Relaxed structures from a DFT study of Al on Hf's site in a stack of amorphous HfO2 between Pt(111) electrodes

They can include metastable forms and reference structures, such as a clean host or a free molecule. Learned potentials proposed many of the starting structures, and made any amorphous part.

A periodic cell (AlHf45O92Pt75), relaxed in r2SCAN:
213
Lattice="10.0476 0 0 0.3865 10.0402 0 -0.5314 -0.224 28.2501" pbc="T T T"
Pt 8.962 7.311 0.048
Pt 4.221 8.503 0.001
Pt 6.999 9.323 0.038
Pt 9.731 9.928 -0.002
Pt 4.513 1.179 0.12
Pt 5.317 3.781 0.078
Pt 6.201 6.416 0.098
Pt 3.504 5.843 0.152
Pt 8.886 1.488 2.228
Pt 6.975 3.522 2.236
Pt 9.7 4.157 2.181
Pt 3.423 0.082 2.348
Pt 6.183 0.848 2.268
Pt 1.497 2.096 2.318
Pt 7.751 6.152 2.284
Pt 0.409 6.796 2.336
Pt 5.8 8.149 2.254
Pt 8.485 8.851 2.288
Pt 4.195 2.796 2.379
Pt 2.307 4.782 2.351
Pt 5.011 5.469 2.406
Pt 3.083 7.491 2.367
Pt 1.135 9.462 2.361
Pt 7.744 0.358 4.517
Pt 5.812 2.372 4.506
Pt 8.519 3.064 4.483
Pt 6.594 5.042 4.545
Pt 5.415 9.709 4.49
Pt 0.353 1.066 4.574
Pt 3.053 1.712 4.574
Pt 1.125 3.778 4.564
Pt 3.829 4.415 4.617
Pt 9.276 5.72 4.586
Pt 4.632 7.07 4.609
Pt 7.345 7.701 4.551
Pt 10.016 8.385 4.63
Pt 2.64 9.056 4.645
Pt 1.894 6.427 4.675
Pt 4.673 1.236 6.706
Pt 7.381 1.934 6.747
Pt 5.448 3.917 6.749
Pt 1.923 0.622 6.83
Pt -0.012 2.664 6.846
Pt 2.691 3.311 6.798
Pt 8.122 4.632 6.826
Pt 6.184 6.609 6.829
Pt 4.269 8.647 6.813
Pt 7.003 9.304 6.763
Pt 9.287 -0.029 6.869
Pt 3.481 5.992 6.894
Pt 8.888 7.329 6.879
Pt 0.74 5.322 6.97
Pt 1.501 7.995 7.03
Pt 4.297 2.763 8.972
Pt 3.572 0.204 9.061
Pt 6.229 0.814 9.066
Pt 1.59 2.238 9.079
Pt 7.006 3.432 9.1
Pt 2.333 4.894 9.096
Pt 5.15 5.431 9.084
Pt 7.751 6.25 9.13
Pt 3.159 7.614 9.149
Pt 5.87 8.226 9.114
Pt 8.88 1.515 9.207
Pt 9.627 4.192 9.249
Pt 1.19 9.674 9.234
Pt 0.344 6.938 9.334
Pt 8.5 8.916 9.29
O 5.262 4.771 11.144
O 2.704 4.883 11.066
O 3.281 7.788 11.193
O 0.916 0.112 11.251
O 9.3 4.289 11.286
O 9.988 6.856 11.466
Hf 3.892 3.14 11.561
Hf 4.958 6.781 11.664
Hf 9.055 0.867 11.876
Hf 7.208 4.129 11.879
O 3.763 1.057 11.988
Hf 1.427 8.208 11.978
O 5.911 8.46 12.104
O 7.223 0.053 12.15
Hf 0.988 4.944 12.209
O 7.069 6.165 12.205
Hf 8 8.017 12.174
O 8.081 2.452 12.606
O 5.543 2.908 12.731
O 2.279 3.213 12.774
O 9.709 9.034 12.951
Hf 5.355 0.271 13.147
O 1.933 6.526 13.147
O 0.234 1.679 13.301
Hf 2.194 1.21 13.445
O 4.699 6.522 13.615
O 2.283 9.136 13.569
O 7.288 4.313 14.017
O 0.068 4.527 13.964
O 7.811 7.749 14.16
O 4.078 1.619 14.429
Hf 8.923 2.837 14.482
O 4.702 9.16 14.529
Hf 3.207 7.587 14.595
O 6.523 0.893 14.716
Hf 6.527 6.14 14.739
Hf 5.69 2.905 14.878
O 0.543 7.28 15.215
Hf 9.44 8.869 15.163
O 9.027 0.933 15.389
O 1.959 1.17 15.446
O 5.189 4.648 15.61
Hf 0.86 5.405 15.704
O 2.785 5.863 15.753
O 7.477 2.908 16.097
Hf 3.764 0.254 16.197
O -0.032 3.374 16.206
O 5.441 7.077 16.253
O 7.725 6.026 16.361
O 3.125 8.464 16.406
O 8.019 8.877 16.592
O 5.141 1.818 16.69
Hf 7.128 0.841 16.82
O 0.559 9.356 16.822
Hf 0.548 1.421 16.947
Hf 4.167 5.705 17.246
Hf 8.465 4.467 17.502
O 0.131 5.581 17.468
Hf 6.856 7.588 17.704
O 5.793 9.46 17.684
O 2.219 0.458 17.795
O 3.573 3.94 17.802
O 8.821 1.29 17.915
Hf 1.838 8.449 18.051
O 6.465 4.156 18.268
Hf 4.98 2.801 18.504
O 2.807 6.695 18.497
O 1.158 2.668 18.673
O 6.682 1.505 18.876
O 7.942 6.115 18.969
O 5.305 6.517 18.959
O 4.177 1.154 19.335
O 9.003 3.709 19.282
O 7.497 8.514 19.521
O 0.425 7.996 19.598
Hf 2.242 1.289 19.711
O 2.839 8.962 19.776
Hf 8.597 1.763 19.891
Hf 5.799 -0.001 20.021
O 0.275 0.566 20.018
Al 0.662 3.825 20.067
Hf 6.472 4.934 20.161
O 4.848 3.674 20.36
Hf 3.716 7.091 20.353
Hf 8.845 7.248 20.464
O 2.172 3.036 20.948
O 0.103 5.344 20.997
O 7.46 0.698 21.163
O 2.632 5.568 21.182
O 5.129 8.53 21.206
O 7.33 3.312 21.26
Hf 1.283 9.084 21.271
O -0.254 2.695 21.439
O 5.09 5.877 21.499
O 7.651 5.874 21.588
O 2.341 0.579 21.715
O 5.047 1.027 21.681
Hf 3.766 4.051 22.071
O 0.076 7.714 22.15
O 2.698 7.872 22.183
O 7.81 8.345 22.279
Hf 8.855 4.319 22.417
Hf 6.235 7.198 22.526
Hf 6.62 1.832 22.716
O 0.09 0.152 22.821
Hf 1.169 1.979 22.777
Hf 1.379 6.154 22.752
Hf 3.885 -0.18 22.876
O 0.9 4.12 23.176
O 5.491 3.584 23.262
O 2.986 2.638 23.421
O 9.313 5.825 23.716
O 3.013 5.281 23.83
Hf 9.175 8.88 23.767
O 8.033 3.152 23.907
O 5.185 8.312 23.868
O 7.784 0.626 23.98
O 5.16 0.928 24.07
O 6.317 6.049 24.161
O 2.549 0.041 24.424
O 0.862 7.583 24.658
O 0.668 2.305 24.81
Hf 2.25 3.811 24.989
Hf 6.106 4.284 25.11
O 8.03 7.798 25.206
Hf 8.854 1.733 25.355
O -0.37 -0.123 25.516
Hf 9.322 6.209 25.626
Hf 5.852 7.622 25.619
O 4.244 3.311 25.745
Hf 1.926 8.986 25.668
Hf 4.996 1.326 25.947
O 6.773 2.246 26.035
O 0.905 5.001 26.035
O 7.931 4.762 26.072
O 3.762 8.128 26.211
O 6.196 9.515 26.318
O 5.371 5.803 26.387
Pt 9.588 2.272 28.054
Pt 7.825 4.45 28.137
Pt 0.435 4.957 28.134
Pt 1.396 0.283 28.182
Pt 6.933 1.821 28.204
Pt 2.145 2.904 28.221
Pt 1.012 7.673 28.222

A periodic cell (Hf46O92Pt75), relaxed in r2SCAN:
213
Lattice="10.0476 0 0 0.3865 10.0402 0 -0.5314 -0.224 28.2501" pbc="T T T"
Pt 9 7.35 0.05
Pt 4.25 8.535 0.007
Pt 7.03 9.358 0.037
Pt 9.762 9.971 0.019
Pt 4.549 1.218 0.14
Pt 5.363 3.82 0.126
Pt 6.241 6.442 0.104
Pt 3.545 5.873 0.162
Pt 8.913 1.506 2.247
Pt 9.72 4.176 2.178
Pt 6.21 0.862 2.288
Pt 1.519 2.114 2.325
Pt 7.001 3.538 2.275
Pt 7.776 6.17 2.293
Pt 0.433 6.811 2.342
Pt 5.824 8.168 2.262
Pt 8.506 8.868 2.299
Pt 3.447 0.096 2.357
Pt 4.21 2.812 2.401
Pt 2.324 4.801 2.355
Pt 5.034 5.492 2.426
Pt 3.102 7.507 2.377
Pt 1.159 9.475 2.373
Pt 7.756 0.354 4.545
Pt 5.824 2.374 4.527
Pt 8.538 3.067 4.498
Pt 5.427 9.711 4.508
Pt 0.367 1.068 4.589
Pt 3.064 1.718 4.59
Pt 1.138 3.787 4.573
Pt 3.837 4.427 4.631
Pt 6.609 5.053 4.563
Pt 9.292 5.725 4.599
Pt 4.641 7.081 4.629
Pt 7.359 7.706 4.57
Pt 10.032 8.389 4.643
Pt 1.904 6.436 4.695
Pt 2.654 9.064 4.664
Pt 4.684 1.227 6.72
Pt 7.389 1.93 6.761
Pt 2.692 3.318 6.816
Pt 5.453 3.921 6.756
Pt 8.132 4.639 6.838
Pt 6.19 6.611 6.85
Pt 4.273 8.643 6.844
Pt 7.011 9.293 6.802
Pt 9.294 -0.038 6.895
Pt 1.93 0.624 6.853
Pt -0.007 2.661 6.855
Pt 3.484 5.992 6.92
Pt 8.897 7.329 6.898
Pt 0.755 5.319 7.002
Pt 1.506 7.997 7.062
Pt 4.3 2.757 8.961
Pt 3.57 0.196 9.089
Pt 6.227 0.805 9.091
Pt 1.591 2.241 9.102
Pt 7 3.426 9.094
Pt 5.153 5.44 9.099
Pt 8.876 1.503 9.223
Pt 2.337 4.901 9.158
Pt 7.736 6.248 9.168
Pt 3.155 7.611 9.187
Pt 5.868 8.222 9.156
Pt 9.616 4.175 9.257
Pt 0.322 6.916 9.349
Pt 1.193 9.673 9.277
Pt 8.504 8.909 9.371
O 5.255 4.713 11.135
O 2.77 4.931 11.152
O 3.233 7.764 11.245
O 0.889 0.113 11.327
O 9.224 4.221 11.29
Hf 3.842 3.075 11.519
O 9.886 6.784 11.459
Hf 4.816 6.651 11.765
Hf 8.955 0.786 11.862
Hf 7.152 4.056 11.857
Hf 1.327 8.153 11.905
O 3.719 0.954 11.96
Hf 0.941 4.84 12.146
Hf 7.919 7.935 12.13
O 5.826 8.331 12.124
O 7.123 -0.039 12.227
O 6.988 6.065 12.406
O 7.976 2.361 12.589
O 2.148 3.082 12.632
O 5.438 2.86 12.735
O 9.627 8.951 12.93
O 1.803 6.457 13.108
Hf 5.246 0.15 13.157
Hf 2.086 1.098 13.347
O 0.118 1.601 13.316
O 2.165 9.042 13.547
O 4.593 6.419 13.724
O 0.005 4.437 13.908
O 7.17 4.143 14.022
O 7.791 7.706 14.192
O 3.974 1.532 14.389
Hf 8.83 2.773 14.462
O 4.552 9.038 14.539
Hf 2.983 7.462 14.552
Hf 6.672 6.033 14.702
O 6.351 0.797 14.801
Hf 5.565 2.842 14.876
Hf 9.375 8.836 15.138
O 0.618 7.327 15.251
O 8.911 0.863 15.382
O 1.883 1.013 15.369
Hf 0.579 5.39 15.659
O 2.576 5.658 15.694
O 5.08 4.541 15.755
O 8.312 5.64 15.974
O 7.373 2.823 16.124
Hf 3.739 0.185 16.163
O -0.111 3.297 16.174
O 5.756 6.859 16.324
O 3.244 8.048 16.535
O 4.947 1.829 16.698
O 8.022 8.827 16.654
Hf 7.091 0.829 16.842
O 0.526 9.313 16.806
Hf 0.542 1.351 16.872
Hf 4.041 5.851 17.115
Hf 8.433 4.313 17.532
O 5.73 9.48 17.619
O 2.238 0.292 17.709
O 0.361 5.339 17.665
Hf 6.782 7.72 17.827
O 8.82 1.339 17.911
Hf 1.769 8.379 18.024
O 3.455 4.212 18.113
O 1.43 2.606 18.332
O 6.518 4.138 18.301
Hf 4.924 2.884 18.45
O 2.529 6.523 18.633
O 6.642 1.544 18.845
O 7.917 6.154 18.884
O 5.174 6.625 18.905
O 9.323 3.685 19.245
O 4.171 1.227 19.309
Hf 1.333 4.51 19.327
Hf 2.226 1.253 19.634
O 0.33 8.081 19.568
O 7.375 8.555 19.633
O 2.793 8.939 19.721
Hf 8.617 1.866 19.915
O 0.273 0.659 20.025
Hf 5.76 0.127 20.11
Hf 6.401 5.028 20.157
O 4.859 3.708 20.335
Hf 3.66 7.114 20.351
Hf 8.793 7.306 20.522
O 2.144 2.979 20.797
O 0.057 5.524 20.931
O 2.56 5.445 20.976
O 7.359 3.427 21.103
O 7.425 0.775 21.155
O 5.04 8.661 21.246
Hf 1.26 9.101 21.254
O 5.01 5.961 21.477
O 7.577 5.949 21.577
O 2.36 0.542 21.68
O 5.034 1.217 21.695
O 9.527 2.495 21.727
Hf 3.744 4.01 22.034
O 2.584 7.74 22.073
O 0.006 7.784 22.153
Hf 8.907 4.343 22.314
O 7.757 8.425 22.322
Hf 6.159 7.308 22.517
Hf 1.137 1.961 22.703
Hf 6.681 1.956 22.707
Hf 1.31 6.164 22.716
O 0.162 0.111 22.852
Hf 3.921 0.027 22.958
O 0.924 4.122 23.008
O 5.479 3.68 23.165
O 2.994 2.603 23.343
O 3.002 5.277 23.704
O 9.373 5.819 23.684
Hf 9.163 8.942 23.796
O 7.86 0.751 23.946
O 7.912 3.337 23.896
O 5.156 8.437 23.878
O 5.267 1.06 24.093
O 6.253 6.149 24.138
O 2.572 0.117 24.473
O 0.861 7.642 24.641
O 0.668 2.377 24.736
Hf 2.282 3.822 24.927
Hf 6.152 4.352 25.035
O 8.058 7.818 25.2
Hf 8.887 1.82 25.362
O -0.368 -0.046 25.526
O 4.261 3.356 25.645
Hf 9.365 6.238 25.611
Hf 5.82 7.68 25.631
Hf 1.923 9.03 25.686
Hf 5.057 1.417 26
O 0.972 5.029 25.962
O 6.831 2.315 26.063
O 7.96 4.823 26.053
O 3.76 8.149 26.204
O 6.212 9.567 26.309
O 5.429 5.835 26.391
Pt -0.415 2.317 28.042
Pt 7.879 4.498 28.131
Pt 0.482 4.999 28.115
Pt 1.429 0.321 28.192
Pt 6.981 1.871 28.23
Pt 2.188 2.944 28.219
Pt 1.041 7.708 28.209

A periodic cell (AlHf45O92Pt75), relaxed in HSE06:
213
Lattice="10.0476 0 0 0.3865 10.0402 0 -0.5314 -0.224 28.2501" pbc="T T T"
Pt 1.919 0.41 0
Pt 2.645 3.019 0.018
Pt 1.554 7.817 0.046
Pt 4.246 8.381 0.014
Pt 9.73 9.826 0.041
Pt 4.511 1.087 0.086
Pt 6.199 6.283 0.086
Pt 8.962 7.208 0.124
Pt 3.512 5.719 0.213
Pt 8.775 1.477 2.106
Pt 6.824 3.478 2.05
Pt 6.155 0.828 2.194
Pt 9.622 4.141 2.154
Pt 1.365 2.035 2.324
Pt 4.106 2.747 2.331
Pt 7.699 6.072 2.299
Pt 5.788 8.097 2.261
Pt 8.426 8.798 2.278
Pt 3.416 0.065 2.361
Pt 2.242 4.742 2.366
Pt 4.975 5.411 2.426
Pt 0.398 6.777 2.421
Pt 3.098 7.471 2.434
Pt 1.084 9.413 2.424
Pt 7.669 0.353 4.445
Pt 5.69 2.367 4.427
Pt 8.401 3.045 4.351
Pt 1.029 3.812 4.535
Pt 6.556 5.001 4.502
Pt 5.368 9.706 4.465
Pt 0.236 1.105 4.556
Pt 2.92 1.731 4.573
Pt 3.737 4.422 4.614
Pt 9.251 5.703 4.602
Pt 4.637 7.067 4.65
Pt 7.34 7.673 4.561
Pt 1.882 6.459 4.744
Pt 9.963 8.384 4.692
Pt 2.563 9.089 4.698
Pt 4.594 1.266 6.647
Pt 7.323 1.983 6.645
Pt 5.402 3.957 6.691
Pt 6.961 9.323 6.722
Pt 9.226 0.023 6.836
Pt 9.977 2.745 6.799
Pt 2.631 3.402 6.793
Pt 8.094 4.687 6.777
Pt 6.166 6.632 6.836
Pt 4.215 8.676 6.823
Pt 1.836 0.665 6.862
Pt 3.452 6.049 6.949
Pt 8.884 7.365 6.908
Pt 0.725 5.367 7.037
Pt 1.457 8.029 7.135
Pt 4.294 2.816 8.909
Pt 3.606 0.268 9.037
Pt 6.229 0.888 8.996
Pt 1.598 2.335 9.04
Pt 7.035 3.503 9.008
Pt 8.872 1.576 9.14
Pt 5.162 5.471 9.06
Pt 7.754 6.355 9.13
Pt 5.856 8.302 9.095
Pt 2.287 5.001 9.207
Pt 3.142 7.695 9.234
Pt 9.626 4.297 9.285
Pt 8.492 8.998 9.283
Pt 1.226 9.785 9.293
Pt 0.354 7.073 9.424
O 5.295 4.779 11.031
O 2.792 5.029 11.167
O 3.265 7.868 11.248
O 0.913 0.157 11.309
O 9.288 4.323 11.317
Hf 3.875 3.173 11.484
O 9.963 6.871 11.472
Hf 4.89 6.754 11.639
Hf 8.99 0.849 11.818
Hf 7.202 4.14 11.843
O 3.76 1.074 11.952
Hf 1.392 8.222 12.009
O 7.18 0.019 12.139
Hf 7.956 7.999 12.149
O 5.87 8.427 12.078
Hf 0.997 4.947 12.226
O 6.995 6.146 12.287
O 8.012 2.428 12.545
O 2.189 3.166 12.612
O 5.474 3.02 12.717
O 9.667 9.026 12.945
Hf 5.305 0.232 13.114
O 1.863 6.572 13.212
Hf 2.118 1.206 13.333
O 0.146 1.665 13.272
O 4.661 6.521 13.608
O 2.227 9.135 13.63
O 7.318 4.281 14.014
O 0.165 4.465 14.017
O 7.776 7.761 14.136
O 3.983 1.639 14.369
Hf 8.887 2.805 14.431
O 4.663 9.183 14.516
Hf 3.216 7.583 14.613
O 6.462 0.929 14.666
Hf 6.513 6.135 14.676
Hf 5.617 2.883 14.835
Hf 9.417 8.837 15.157
O 8.963 0.928 15.403
O 1.854 1.237 15.381
O 0.344 7.138 15.391
O 5.168 4.653 15.554
Hf 0.834 5.334 15.81
O 2.744 5.886 15.807
Hf 3.591 0.368 16.106
O 7.369 2.87 16.106
O 9.854 3.365 16.213
O 7.802 6.023 16.271
O 5.476 7.047 16.262
O 3.141 8.517 16.411
O 7.996 8.872 16.552
O 5.047 1.779 16.664
Hf 7.067 0.81 16.843
O 0.59 9.331 16.771
Hf 0.441 1.389 16.932
Hf 8.171 4.402 17.348
Hf 4.218 5.664 17.274
O 0.194 5.303 17.722
Hf 6.869 7.605 17.736
O 2.156 0.555 17.789
O 3.482 3.918 17.787
O 5.918 9.482 17.813
O 8.786 1.148 17.965
O 6.234 4.318 18.126
Hf 1.887 8.486 18.076
Hf 4.908 2.784 18.502
O 2.828 6.704 18.501
O 0.992 2.756 18.715
O 6.653 1.619 18.861
O 7.909 6.128 18.913
O 5.299 6.578 18.968
O 8.686 3.696 19.15
Al 0.339 4.361 19.233
O 4.124 1.154 19.325
O 7.545 8.498 19.546
O 0.466 8.034 19.573
Hf 2.199 1.437 19.762
O 2.903 8.948 19.791
Hf 8.662 1.791 19.931
Hf 5.831 0.009 19.961
O 0.349 0.585 20.078
Hf 6.518 4.915 20.141
O 4.871 3.703 20.336
Hf 3.779 7.098 20.374
Hf 8.909 7.234 20.46
O -0.002 5.316 20.708
O 7.497 0.686 21.098
O 2.373 2.943 21.086
O 5.219 8.527 21.223
O 7.361 3.334 21.262
O 2.664 5.649 21.304
Hf 1.38 9.081 21.288
O 5.166 5.873 21.489
O 5.097 1.022 21.633
O 9.714 2.569 21.607
O 7.704 5.864 21.567
O 2.414 0.566 21.761
Hf 3.777 4.043 22.092
O 0.195 7.673 22.13
O 2.829 7.965 22.284
O 7.921 8.305 22.306
Hf 8.984 4.327 22.355
Hf 6.333 7.162 22.545
Hf 6.701 1.838 22.668
Hf 1.233 2.015 22.76
Hf 4.379 9.816 22.81
O 0.281 0.083 22.912
Hf 1.529 6.233 22.947
O 0.999 4.193 23.095
O 5.481 3.531 23.281
O 3.022 2.662 23.558
O 9.428 5.834 23.723
Hf 9.285 8.867 23.782
O 7.934 0.642 23.888
O 7.998 3.215 23.906
O 5.244 8.257 23.872
O 5.351 0.844 23.965
O 3.072 5.302 23.988
O 6.394 5.998 24.176
O 0.983 7.617 24.69
O 2.966 0.159 24.766
O 0.655 2.372 24.781
Hf 2.265 3.805 25.065
Hf 6.174 4.185 25.098
O 8.095 7.79 25.224
Hf 8.845 1.735 25.325
O -0.291 -0.101 25.53
Hf 9.31 6.175 25.637
Hf 5.866 7.546 25.626
Hf 2.026 9.034 25.737
Hf 4.731 1.128 25.756
O 4.253 3.237 25.907
O 6.714 2.109 25.97
O 7.981 4.698 26.07
O 0.911 5.015 26.102
O 3.744 7.979 26.249
O 6.115 9.464 26.312
O 5.434 5.722 26.387
Pt 6.936 1.76 28.005
Pt 9.584 2.176 28.046
Pt 4.792 3.415 28.113
Pt 7.864 4.371 28.085
Pt 0.457 4.878 28.148
Pt 6.443 9.026 28.245

A periodic cell (Hf46O92Pt75), relaxed in HSE06:
213
Lattice="10.0476 0 0 0.3865 10.0402 0 -0.5314 -0.224 28.2501" pbc="T T T"
Pt 2.698 3.059 0.035
Pt 1.578 7.854 0.022
Pt 4.263 8.441 0.014
Pt 6.236 6.357 0.123
Pt 8.999 7.263 0.116
Pt 9.761 9.875 0.053
Pt 4.571 1.163 0.151
Pt 5.36 3.763 0.154
Pt 3.524 5.783 0.213
Pt 8.845 1.503 2.116
Pt 9.694 4.181 2.11
Pt 6.226 0.853 2.244
Pt 1.405 2.051 2.31
Pt 6.953 3.492 2.251
Pt 7.724 6.094 2.326
Pt 5.825 8.14 2.256
Pt 8.467 8.815 2.291
Pt 3.437 0.085 2.38
Pt 4.125 2.757 2.413
Pt 2.3 4.782 2.357
Pt 0.419 6.788 2.413
Pt 3.125 7.507 2.433
Pt 1.118 9.414 2.418
Pt 5.001 5.443 2.472
Pt 8.491 3.044 4.416
Pt 7.717 0.367 4.477
Pt 0.29 1.086 4.542
Pt 5.723 2.346 4.505
Pt 1.108 3.817 4.522
Pt 5.399 9.71 4.479
Pt 2.952 1.718 4.595
Pt 6.583 4.998 4.578
Pt 9.269 5.675 4.609
Pt 4.665 7.086 4.644
Pt 7.362 7.685 4.577
Pt 3.793 4.428 4.655
Pt 1.905 6.45 4.733
Pt 9.977 8.356 4.697
Pt 2.577 9.071 4.703
Pt 4.627 1.232 6.688
Pt 7.339 1.952 6.702
Pt 9.249 0 6.84
Pt 9.991 2.71 6.781
Pt 2.657 3.37 6.802
Pt 5.424 3.931 6.754
Pt 8.114 4.672 6.83
Pt 4.237 8.642 6.824
Pt 6.984 9.297 6.757
Pt 1.866 0.635 6.858
Pt 6.173 6.606 6.854
Pt 8.889 7.348 6.928
Pt 0.742 5.343 7.022
Pt 3.465 6.023 6.953
Pt 1.471 8.003 7.126
Pt 4.281 2.772 8.932
Pt 3.6 0.218 9.043
Pt 1.571 2.294 9.026
Pt 7.005 3.453 9.04
Pt 6.222 0.833 9.054
Pt 5.169 5.452 9.104
Pt 5.855 8.257 9.121
Pt 8.861 1.537 9.16
Pt 2.279 4.951 9.194
Pt 7.741 6.33 9.164
Pt 3.14 7.638 9.232
Pt 9.591 4.252 9.252
Pt 8.496 8.965 9.35
Pt 1.207 9.738 9.274
Pt 0.336 7.014 9.403
O 5.275 4.74 11.082
O 2.789 4.942 11.15
O 0.872 0.125 11.282
O 9.236 4.247 11.265
O 3.26 7.801 11.251
O 9.896 6.811 11.442
Hf 3.857 3.094 11.491
Hf 4.841 6.676 11.749
Hf 8.96 0.799 11.834
Hf 7.168 4.075 11.834
Hf 1.342 8.176 11.899
O 3.738 0.985 11.977
Hf 0.962 4.855 12.127
Hf 7.929 7.952 12.127
O 5.848 8.348 12.142
O 7.14 -0.027 12.228
O 6.988 6.077 12.399
O 7.996 2.381 12.565
O 2.159 3.09 12.607
O 5.443 2.922 12.725
O 9.641 8.968 12.917
O 1.809 6.481 13.096
Hf 5.261 0.163 13.156
O 0.129 1.598 13.303
Hf 2.112 1.129 13.354
O 2.185 9.071 13.532
O 4.602 6.45 13.711
O 0.036 4.443 13.899
O 7.205 4.155 14.008
O 7.821 7.704 14.183
O 3.998 1.557 14.396
Hf 8.855 2.781 14.444
Hf 2.994 7.485 14.542
O 4.563 9.069 14.545
Hf 6.679 6.036 14.697
O 6.378 0.828 14.786
Hf 5.59 2.859 14.863
Hf 9.391 8.845 15.13
O 0.631 7.337 15.247
O 8.935 0.876 15.391
O 1.913 1.029 15.378
Hf 0.596 5.4 15.648
O 5.125 4.577 15.723
O 2.597 5.685 15.688
O 8.335 5.645 15.975
O 7.401 2.838 16.116
Hf 3.751 0.204 16.165
O -0.09 3.304 16.162
O 5.783 6.875 16.329
O 3.255 8.077 16.528
O 8.035 8.847 16.642
O 4.982 1.84 16.694
Hf 7.116 0.849 16.835
O 0.542 9.317 16.805
Hf 0.553 1.356 16.869
Hf 4.064 5.865 17.105
Hf 8.457 4.322 17.524
O 5.761 9.492 17.644
O 2.238 0.3 17.721
O 0.385 5.335 17.658
Hf 6.812 7.732 17.83
O 8.845 1.349 17.925
Hf 1.786 8.389 18.03
O 3.495 4.22 18.08
O 1.449 2.608 18.339
O 6.547 4.145 18.305
Hf 4.952 2.893 18.453
O 2.563 6.543 18.628
O 6.663 1.554 18.841
O 7.934 6.169 18.897
O 5.199 6.631 18.909
O 4.186 1.241 19.302
O 9.347 3.698 19.251
Hf 1.329 4.505 19.331
Hf 2.246 1.258 19.64
O 0.351 8.104 19.592
O 7.399 8.559 19.636
O 2.812 8.948 19.734
Hf 8.622 1.884 19.92
Hf 5.774 0.123 20.092
O 0.3 0.695 20.097
Hf 6.416 5.049 20.15
O 4.866 3.731 20.328
Hf 3.686 7.117 20.358
Hf 8.809 7.324 20.553
O 2.133 2.98 20.8
O 2.572 5.445 20.97
O 0.062 5.539 20.951
O 7.438 0.769 21.137
O 7.364 3.446 21.098
O 5.074 8.662 21.266
Hf 1.298 9.105 21.274
O 5.029 5.971 21.486
O 7.588 5.951 21.585
O 2.401 0.54 21.713
O 5.057 1.211 21.68
O 9.477 2.498 21.759
Hf 3.763 4.012 22.041
O 2.608 7.731 22.076
O 0.04 7.802 22.174
Hf 8.899 4.361 22.342
O 7.788 8.4 22.343
Hf 6.181 7.295 22.558
Hf 1.123 1.981 22.661
Hf 6.722 1.955 22.693
Hf 1.324 6.161 22.703
O 0.285 0.086 22.933
Hf 3.978 0.044 22.96
O 0.912 4.123 23.002
O 5.472 3.663 23.181
O 2.978 2.599 23.321
O 2.986 5.261 23.696
O 9.41 5.833 23.704
Hf 9.208 8.929 23.839
O 7.923 0.745 23.915
O 7.9 3.331 23.909
O 5.142 8.418 23.89
O 5.372 1.039 24.037
O 6.224 6.123 24.177
O 0.647 2.368 24.708
O 0.889 7.68 24.707
O 2.925 0.256 24.796
Hf 2.234 3.808 24.907
Hf 6.11 4.291 25.08
O 8.082 7.807 25.205
Hf 8.854 1.816 25.362
O -0.342 -0.03 25.546
O 4.162 3.295 25.642
Hf 9.351 6.241 25.638
Hf 5.747 7.624 25.662
Hf 1.972 9.091 25.741
Hf 4.802 1.294 25.891
O 6.692 2.239 26.039
O 7.936 4.807 26.038
O 0.957 5.004 26.019
O 3.708 8.032 26.231
O 6.134 9.523 26.308
O 5.398 5.766 26.428
Pt -0.429 2.228 28.009
Pt 6.955 1.851 28.087
Pt 7.915 4.448 28.067
Pt 0.494 4.899 28.082
Pt 1.432 0.232 28.244
Pt 6.469 9.082 28.247
